Relaxed structures: amorphous As46Ge20Se34

A learned potential made each cell by melting and quenching, and DFT then relaxed it at 0 K.

A cell of the glass, with its volume free (As46Ge20Se34), relaxed in r2SCAN+rVV10:
100
Lattice="14.0934 0 0 0 14.0934 0 0 0 14.0934" pbc="T T T"
As 10.063 8.935 0.48
Se 9.333 11.238 0.56
Ge 7.071 10.57 0.708
As 3.723 8.909 1.046
As 13.553 9.072 1.028
As 11.625 6.269 1.144
Ge 7.643 0.104 1.184
As 1.879 5.784 1.198
As 2.884 11.302 1.231
Se 5.992 2.022 1.39
Ge 9.67 4.764 1.436
Ge 13.657 4.848 1.35
Se 5.81 12.33 1.552
Se 10.148 2.466 1.707
Se 7.137 8.464 1.933
Se 2.448 2.56 2.044
As 2.081 7.811 2.641
As 12.488 10.672 2.567
As 10.567 9.138 2.944
Ge 4.427 1.757 3.117
Se 8.328 5.403 3.282
Se 13.266 3.889 3.497
As 11.814 6.992 3.472
Se 4.116 6.905 3.726
As 1.559 13.486 3.821
Ge 1.242 2.927 4.014
As 4.006 13.649 4.156
Se 7.813 0.691 4.84
As 9.988 5.915 4.906
Ge 13.349 10.464 4.884
Se 2.975 10.116 4.994
As 6.907 11.451 5.084
As 4.82 3.051 5.241
As 0.397 1.01 5.275
As 10.63 3.495 5.33
Ge 1.282 11.734 5.521
As 2.638 4.086 5.719
Se 7.872 9.342 5.693
Se 11.337 11.355 5.774
As 8.269 2.825 5.927
Ge 3.292 6.498 5.905
Se 13.786 8.325 5.907
As 4.308 0.801 6.266
As 8.425 12.977 6.38
Ge 1.981 8.564 6.527
As 5.129 11.891 6.834
Ge 12.493 13.273 6.829
As 1.99 0.806 7.13
Se 5.292 6.241 7.173
Ge 11.203 3.976 7.67
As 9.074 9.759 7.752
As 1.922 3.113 7.943
Se 12.316 6.061 7.869
As 5.438 9.769 8.042
Ge 1.259 11.685 8.079
Ge 10.76 0.564 8.2
As 8.559 1.898 8.173
As 6.784 13.055 8.292
Se 8.613 7.483 8.459
Se 12.527 2.225 8.565
As 1.684 9.358 8.841
Se 4.118 2.786 8.869
Se 9.211 4.038 8.963
Se 13.37 12.497 9.029
Ge 4.551 5.101 9.125
As 7.347 10.817 9.248
Ge 10.819 7.242 9.335
Se 3.102 12.59 9.419
Se 11.748 9.378 9.667
As 3.805 10.247 9.829
Se 2.586 6.163 9.912
Se 10.109 13.257 10.1
Se 6.471 5.227 10.47
As 1.273 1.431 10.914
As 5.724 7.411 11.152
As 0.012 3.449 11.64
Se 11.043 6.435 11.59
As 12.738 8.183 11.599
As 3.627 1.513 11.816
As 1.383 11.901 11.841
Se 10.403 2.732 11.878
Ge 1.994 4.914 11.933
As 7.843 8.451 12.026
Ge 9.661 0.446 12.068
Se 6.306 10.235 12.579
Se 7.431 0.196 12.746
Se 3.848 3.678 12.81
As 0.716 14.058 12.875
As 2.559 8.73 12.985
As 3.64 12.123 13.084
Se 4.903 6.716 13.33
As 1.022 6.809 13.255
As 12.03 9.837 13.352
Se 11.339 13.853 13.661
Se 8.097 4.981 13.756
As 2.973 0.285 13.889
Ge 11.532 2.12 13.868
As 1.055 10.496 13.939
As 13.896 2.813 14.033
Ge 7.181 7.169 14.014

A cell of the glass, with its volume free (As46Ge20Se34), relaxed in r2SCAN+rVV10:
100
Lattice="13.7829 0 0 0 13.7829 0 0 0 13.7829" pbc="T T T"
As 3.309 8.81 0.033
As 0.35 0.457 0.056
As 12.308 12.573 0.107
Ge 3.378 4.516 0.184
As 8.416 6.049 0.429
Se 7.066 9.67 0.546
As 10.505 3.474 0.732
As 13.692 9.413 1.105
Se 3.218 2.381 1.201
Se 13.734 4.485 1.178
As 10.722 5.859 1.391
Ge 8.339 8.053 1.778
As 12.405 2.805 2.198
Ge 4.127 7.835 2.233
Se 8.918 2.484 2.299
Se 3.235 5.507 2.349
Se 10.295 9.363 2.451
Se 12.077 12.432 2.495
As 7.06 3.985 2.586
Ge 0.238 0.284 2.759
As 12.423 8.225 3.024
Se 5.19 10.785 3.127
Se 2.248 12.611 3.062
Se 6.501 0.462 3.191
Ge 0.835 5.223 3.414
Se 6.985 7.459 3.641
Se 2.139 8.471 3.633
As 5.632 2.51 4.133
As 8.272 5.499 4.222
Se 1.64 2.974 4.329
Se 11.765 3.952 4.278
As 9.53 12.12 4.314
Ge 3.553 9.983 4.726
Ge 5.813 12.501 4.656
As 13.028 9.913 4.862
As 2.112 11.915 5.311
As 10.377 0.498 5.351
Se 12.805 0.336 5.516
Ge 13.41 2.714 5.479
Ge 10.699 10.328 5.615
As 9.655 8.044 5.893
Se 7.71 11.714 5.902
As 7.136 2.655 6.124
As 4.426 5.724 6.057
Se 5.297 9.035 6.153
As 4.013 13.183 6.2
As 6.861 5.096 6.253
As 11.705 6.818 6.717
As 13.067 8.828 7.105
Se 3.69 3.765 7.309
Se 10.081 3.351 7.35
As 1.707 8.07 7.505
Ge 10.237 13.402 7.637
Se 0.054 3.58 7.674
As 4.635 7.452 7.778
As 5.396 2.184 7.852
Se 10.796 11.126 7.898
As 4.405 11.648 8.116
As 8.798 8.193 8.234
As 1.471 0.403 8.281
Se 7.968 0.047 8.464
As 7.225 6.205 8.472
Ge 2.263 10.34 8.5
Ge 11.88 2.787 8.76
Ge 9.335 4.979 8.939
As 0.421 12 8.953
As 10.848 6.937 9.071
Se 11.632 0.496 9.344
Ge 7.294 11.437 9.405
As 3.628 13.581 9.438
As 0.998 6.833 9.567
Se 6.347 3.093 9.897
Ge 8.237 1.616 10.33
As 3.179 5.911 10.41
As 0.874 1.274 10.606
Se 6.121 8.401 10.796
Se 2.84 9.89 10.807
As 1.742 12.763 10.891
As 3.07 2.44 11.018
Se 11.789 3.657 10.991
As 9.413 3.729 11.086
Se 5.852 12.318 11.193
Ge 0.893 8.549 11.335
Se 12.665 9.808 11.257
Se 9.18 10.955 11.297
As 1.879 4.454 11.993
As 9.264 6.887 12.039
Ge 7.346 0.122 12.092
Ge 4.36 7.307 12.147
Ge 7.97 8.997 12.227
Se 10.608 0.274 13.022
As 11.561 6.816 12.998
Ge 3.98 1.271 13.067
Se 5.458 5.368 13.126
As 8.902 12.435 13.315
As 11.663 9.301 13.424
As 1.544 12.201 13.393
Se 6.291 1.662 13.542
As 1.181 7.61 13.628
Se 3.837 12.777 13.758

A cell of the glass, with its volume free (As46Ge20Se34), relaxed in r2SCAN+rVV10:
100
Lattice="14.0646 0 0 0 14.0646 0 0 0 14.0646" pbc="T T T"
Se 1.952 10.355 0.052
Ge 2.019 12.708 0.303
Se 5.788 3.949 0.376
Se 13.779 13.243 0.404
As 0.242 2.53 0.562
Se 0.12 7.322 0.807
Se 9.403 11.86 0.794
As 2.765 2.701 0.992
Se 10.251 7.621 0.994
Ge 7.214 12.624 1.286
Se 7.144 0.931 1.598
Se 13.295 4.296 1.922
Ge 12.318 8.328 1.967
As 13.957 0.716 2.233
Se 11.537 0.843 2.199
Ge 1.097 10.138 2.299
Se 3.141 13.519 2.261
As 9.43 3.992 2.488
As 2.501 4.686 2.474
Se 12.808 10.609 2.471
As 1.6 7.749 2.616
As 4.832 10.181 2.794
Ge 9.888 6.337 3.004
Ge 11.601 3.033 3.069
Se 4.799 5.256 3.205
Se 6.603 11.706 3.421
Ge 2.803 11.49 3.471
As 8.096 7.79 4.005
As 9.804 9.771 4.005
As 1.798 2.953 4.105
As 12.036 7.125 4.07
Se 8.608 1.203 4.586
As 8.404 3.585 4.71
Ge 0.359 6.776 4.655
As 5.559 8.889 4.781
As 4.16 6.617 5.117
Ge 0.112 4.301 5.26
As 12.124 2.861 5.479
Se 9.287 11.566 5.568
As 11.389 12.748 5.597
As 11.065 8.59 5.748
Se 5.091 0.146 5.755
As 2.038 11.707 5.782
As 1.178 14.025 5.819
As 3.195 3.591 6.021
As 10.351 4.453 6.056
As 13.014 10.049 6.132
Se 8.14 7.022 6.296
Ge 10.117 0.745 6.433
Se 0.5 8.131 6.58
Ge 3.204 1.233 6.689
Ge 5.963 6.061 6.736
Se 5.727 10.415 6.67
Ge 4.203 12.254 6.79
Se 6.402 3.787 7.447
Se 1.242 4.008 7.406
Se 8.423 13.662 7.914
As 9.781 3.07 8.02
As 11.958 12.878 8.101
As 0.327 13.539 8.07
Se 11.261 6.65 8.409
As 12.511 10.531 8.576
Se 3.244 8.395 8.667
As 10.029 10.145 8.737
Ge 5.321 7.21 8.82
As 3.354 1.206 9.141
As 7.988 4.345 9.226
As 3.847 12.83 9.196
Se 11.837 3.012 9.299
As 7.121 8.794 9.349
As 1.616 11.833 9.383
As 0.96 1.314 9.644
As 9.289 0.651 9.854
Ge 12.328 5.247 9.98
As 0.662 5.915 10.097
Ge 10.427 8.124 10.076
As 7.393 2.206 10.404
Se 5.012 5.605 10.51
As 5.669 10.378 10.523
As 3.467 9.303 10.846
Se 0.114 8.061 11.021
Ge 9.61 11.175 10.955
As 8.283 7.523 11.148
As 0.839 13.409 11.222
As 8.211 13.142 11.445
As 11.978 7.997 12.037
Se 11.619 12.006 11.972
Se 0.983 4.563 12.051
Ge 4.026 7.196 12.062
Se 11.457 5.681 12.168
Se 8.469 2.568 12.513
Se 2.843 13.879 12.459
As 8.858 9.457 12.624
Ge 6.464 9.916 12.769
As 3.747 3.807 13.075
As 10.067 13.492 13.125
As 6.395 1.815 13.547
Ge 2.469 5.91 13.543
Se 5.624 11.96 13.749
Se 5.568 7.947 13.772

A cell of the glass, with its volume free (As46Ge20Se34), relaxed in r2SCAN+rVV10:
100
Lattice="13.9584 0 0 0 13.9584 0 0 0 13.9584" pbc="T T T"
Ge 11.19 9.584 0.349
As 6.434 3.934 0.499
Se 12.268 5.662 0.629
Se 8.215 12.622 0.729
As 4.466 13.227 0.707
Se 8.802 2.085 0.873
Ge 7.043 6.352 0.977
Se 1.867 6.609 1.233
As 8.906 9.302 1.307
As 3 11.335 1.487
As 6.188 11.579 1.515
Ge 12.467 2.779 1.634
Ge 1.088 12.908 1.557
Se 5.222 7.729 1.659
Se 4.728 3.215 1.923
Se 9.147 6.979 1.905
Se 12.749 8.845 2.024
As 12.58 12.266 2.094
As 10.027 3.595 2.273
Ge 8.932 0.302 2.365
As 11.513 0.469 2.512
Se 1.643 0.926 2.701
As 9.386 10.415 3.47
As 11.954 10.339 3.662
Ge 3.705 12.025 3.822
Se 6.133 12.211 3.817
As 4.003 5.165 4.044
As 6.534 5.146 4.065
Se 0.215 3.629 4.168
Se 11.402 6.213 4.294
As 8.004 1.023 4.611
As 9.708 2.815 4.644
As 1.452 7.325 4.632
Ge 6.206 2.812 4.79
Ge 11.496 1.058 4.895
As 3.682 2.811 4.925
Se 0.435 12.358 4.921
Ge 2.386 13.919 4.883
As 8.538 8.535 4.956
Ge 13.582 5.702 5.205
Se 3.584 10.059 5.219
Se 10.524 12.812 5.361
As 13.778 1.831 5.715
Se 3.231 6.469 6.037
As 10.547 7.648 6.07
Se 0.115 8.676 6.101
Ge 1.483 10.632 6.129
As 6.935 5.605 6.484
As 7.668 9.775 7.021
Se 6.908 3.289 7.112
As 9.389 5.708 7.098
Se 3.015 3.364 7.228
Ge 12.766 3.132 7.544
As 12.976 5.594 7.56
Ge 10.073 12.562 7.69
As 5.161 0.654 7.881
Se 10.596 2.295 7.851
As 2.728 1.079 8.053
Se 8.3 0.118 8.157
As 6.772 7.911 8.533
As 9.629 10.24 8.468
As 1.332 11.426 8.45
As 12.251 13.274 8.542
Se 12.938 10.938 8.583
As 1.195 5.914 8.721
As 4.968 12.364 8.826
As 8.94 6.847 9.277
Se 2.206 9.371 9.394
As 0.178 8.105 9.512
Se 13.722 2.287 9.631
Ge 7.175 12.896 9.89
As 5.38 1.932 10.06
As 6.262 9.767 10.119
Ge 11.077 2.046 10.355
Ge 0.17 4.513 10.438
As 8.131 4.666 10.356
As 3.081 1.321 10.57
As 8.44 10.885 10.56
Se 11.957 5.449 10.699
As 3.345 12.815 10.708
Se 11.368 13.582 10.741
As 6.108 5.954 11.099
As 6.637 0.517 11.695
Ge 13.762 8.189 12.002
Se 3.776 8.188 12.066
Se 11.379 8.552 12.167
As 13.501 11.733 12.322
As 5.133 12.584 12.343
Se 1.369 4.325 12.44
As 5.881 9.252 12.528
Se 9.029 4.69 12.629
Se 7.464 7.359 12.568
Ge 11.391 4.384 12.751
As 4.799 4.639 12.784
Se 12.172 2.235 13.141
Se 0.944 9.948 13.136
Se 0.706 13.616 13.261
Ge 0.332 6.218 13.434
Ge 3.886 6.671 13.929
As 11.536 11.959 13.873

A cell of the glass, with its volume free (As46Ge20Se34), relaxed in r2SCAN+rVV10:
100
Lattice="13.9643 0 0 0 13.9643 0 0 0 13.9643" pbc="T T T"
Ge 11.341 6.37 0.016
Se 3.406 2.14 0.146
As 11.121 0.282 0.23
Se 4.608 9.446 0.293
As 3.91 5.578 0.661
Se 7.566 6.755 0.675
Se 11.293 11.897 0.717
Ge 8.816 0.654 1.176
Ge 5.341 7.422 1.316
Se 7.716 12.612 1.748
As 5.418 4.009 1.848
Se 12.992 8.419 1.763
Ge 0.551 6.386 1.902
As 12.573 0.715 2.215
As 0 2.826 2.219
Se 9.159 9.361 2.299
As 2.309 12.251 2.282
As 7.626 5.157 2.411
Ge 9.753 11.659 2.538
As 12.786 4.828 3.015
Se 9.046 1.949 3.163
As 2.742 0.537 3.329
As 5.866 10.273 3.297
Se 5.143 0.343 3.478
Ge 0.122 9.561 3.479
Se 0.274 11.932 3.518
As 3.682 3.795 3.638
As 5.211 7.907 3.73
Se 2.32 8.62 3.654
As 3.481 10.725 3.831
As 11.012 1.023 4.144
As 7.238 6.778 4.323
Se 10.597 6.371 4.355
Ge 9.263 8.316 4.43
As 10.928 12.49 4.529
Se 0.204 5.583 4.896
Ge 5.045 2.265 4.958
Se 3.841 5.475 5.265
As 7.19 3.393 5.562
Se 12.918 9.393 5.559
Ge 12.469 7.068 5.673
As 2.118 0.094 5.751
Se 0.205 1.651 5.781
Ge 6.071 10.686 5.767
As 3.727 11.458 6.214
Ge 9.325 12.006 6.345
As 7.034 12.852 6.308
As 6.341 5.605 6.38
As 9.504 9.505 6.533
As 4.011 1.268 6.941
As 7.175 8.886 7.042
As 10.911 3.029 7.31
Se 2.492 9.754 7.294
As 2.654 3.202 7.592
Se 7.226 2.364 7.728
Se 13.667 12.603 7.675
Se 8.505 6.05 7.841
As 12.774 4.548 7.949
Se 12.093 6.833 7.999
Ge 13.813 1.009 8.095
As 4.21 8.311 8.211
As 2.578 6.438 8.272
Ge 8.941 3.868 8.469
As 10.237 12.713 8.574
As 6.428 12.405 8.686
As 4.161 4.64 8.98
Ge 7.525 10.215 9.065
As 11.745 1.75 9.263
As 1.472 2.235 9.523
As 9.894 10.529 9.732
Ge 0.629 11.852 9.699
Se 2.929 12.454 9.74
As 8.227 13.683 9.723
Se 0.315 9.507 9.832
As 12.836 3.789 10.303
As 4.364 9.384 10.434
As 1.518 6.413 10.488
Se 5.093 1.504 10.738
Ge 2.86 0.635 10.781
Se 8.676 3.473 10.788
As 6.749 8.826 10.929
As 2.911 4.394 11.144
Ge 10.717 4.521 11.355
As 9.022 12.034 11.495
Se 13.202 12.381 11.603
Se 10.535 6.85 11.698
Ge 3.312 7.56 11.717
As 13.473 10.019 12.095
As 4.799 5.635 12.291
Se 13.85 1.688 12.505
Se 7.289 10.655 12.46
Ge 5.317 1.064 13.112
As 2.314 0.176 13.2
Se 1.57 10.587 13.188
Se 13.874 5.741 13.409
Se 7.532 1.87 13.511
Se 4.53 12.858 13.456
Se 10.867 3.756 13.736
Ge 13.328 3.414 13.91
As 2.422 8.438 13.867

A cell of the glass, with its volume free (As46Ge20Se34), relaxed in r2SCAN+rVV10:
100
Lattice="14.1179 0 0 0 14.1179 0 0 0 14.1179" pbc="T T T"
Se 9.605 0.015 0.076
Se 0.325 2.498 0.082
Se 7.321 3.829 0.918
Ge 12.892 1.139 1.203
As 11.274 4.959 1.224
As 13.662 5.853 1.448
As 12.448 8.039 1.449
Ge 12.849 11.559 1.429
Se 10.572 10.699 1.692
Se 7.095 11.619 1.708
Se 3.632 3.773 1.828
Ge 9.238 12.641 1.942
Se 6.111 0.981 2.209
As 5.658 5.132 2.17
Se 11.296 2.711 2.306
As 2.033 8.933 2.36
Se 3.587 12.541 2.721
As 13.732 9.295 3.144
Ge 5.871 12.973 3.209
Se 13.55 0.212 3.319
Ge 4.703 2.428 3.46
As 2.166 6.845 3.725
Se 9.54 13.858 3.907
Se 0.614 3.833 3.964
As 8.036 7.003 4.038
Ge 3.173 10.561 3.981
Ge 12.879 2.37 4.15
Se 6.061 4.201 4.348
As 10.484 6.537 4.282
As 8.515 9.529 4.512
As 14.017 7.399 4.713
As 10.97 8.974 4.665
Se 3.376 1.158 4.977
As 4.901 9.311 5.161
As 1.348 11.187 5.502
Ge 8.789 12.135 5.517
Se 6.301 12.661 5.498
Ge 1.876 2.832 5.75
Se 11.282 2.842 5.816
As 3.306 7.608 5.844
Ge 1.211 8.87 6.23
As 7.748 6.769 6.498
As 10.191 6.184 6.762
Se 3.205 4.425 6.873
As 8.368 9.199 6.991
Se 0.417 1.59 7.14
As 10.827 8.59 7.138
As 2.805 11.921 7.329
Se 13.631 5.551 7.371
As 4.945 10.506 7.408
Se 12.381 12.21 7.424
Ge 12.864 3.288 7.528
Se 8.856 13.717 7.477
Se 6.803 2.932 7.934
As 11.09 0.056 8.162
As 5.934 0.736 8.416
Ge 1.613 5.211 8.475
As 0.42 8.816 8.531
As 3.713 1.537 9.255
Se 2.267 7.377 9.263
As 1.699 10.825 9.267
Ge 13.705 12.077 9.402
Se 11.606 3.215 9.461
As 4.758 9.551 9.633
As 6.405 7.705 9.691
Ge 6.174 3.881 10.02
As 10.177 10.641 10.009
As 4.765 5.888 10.125
Se 9.919 8.201 10.164
As 3.19 13.44 10.171
Se 0.015 0.159 10.337
Se 1.339 3.745 10.275
Se 10.351 13.802 10.474
Ge 13.251 4.831 10.714
As 6.731 0.589 10.78
As 5.441 12.618 10.946
Se 8.182 4.279 11.226
As 12.34 11.135 11.174
As 4.919 2.219 11.312
Ge 12.203 0.706 11.625
As 12.962 8.844 11.69
Ge 6.772 8.334 12.091
As 3.092 9.114 12.07
Ge 12.875 3.021 12.416
As 2.665 0.061 12.472
As 10.649 8.342 12.457
As 9.798 10.754 12.474
As 4.554 5.611 12.582
Se 7.403 10.547 12.575
Ge 6.982 5.135 13.089
Se 1.304 12.255 13.093
Se 10.781 3.934 13.284
As 4.722 12.982 13.29
As 4.775 7.921 13.429
Se 0.662 5.983 13.452
Se 8.111 7.13 13.662
As 3.26 10.99 13.803
As 11.893 13.552 13.845
Ge 1.642 8.187 13.96
As 13.613 9.496 13.96
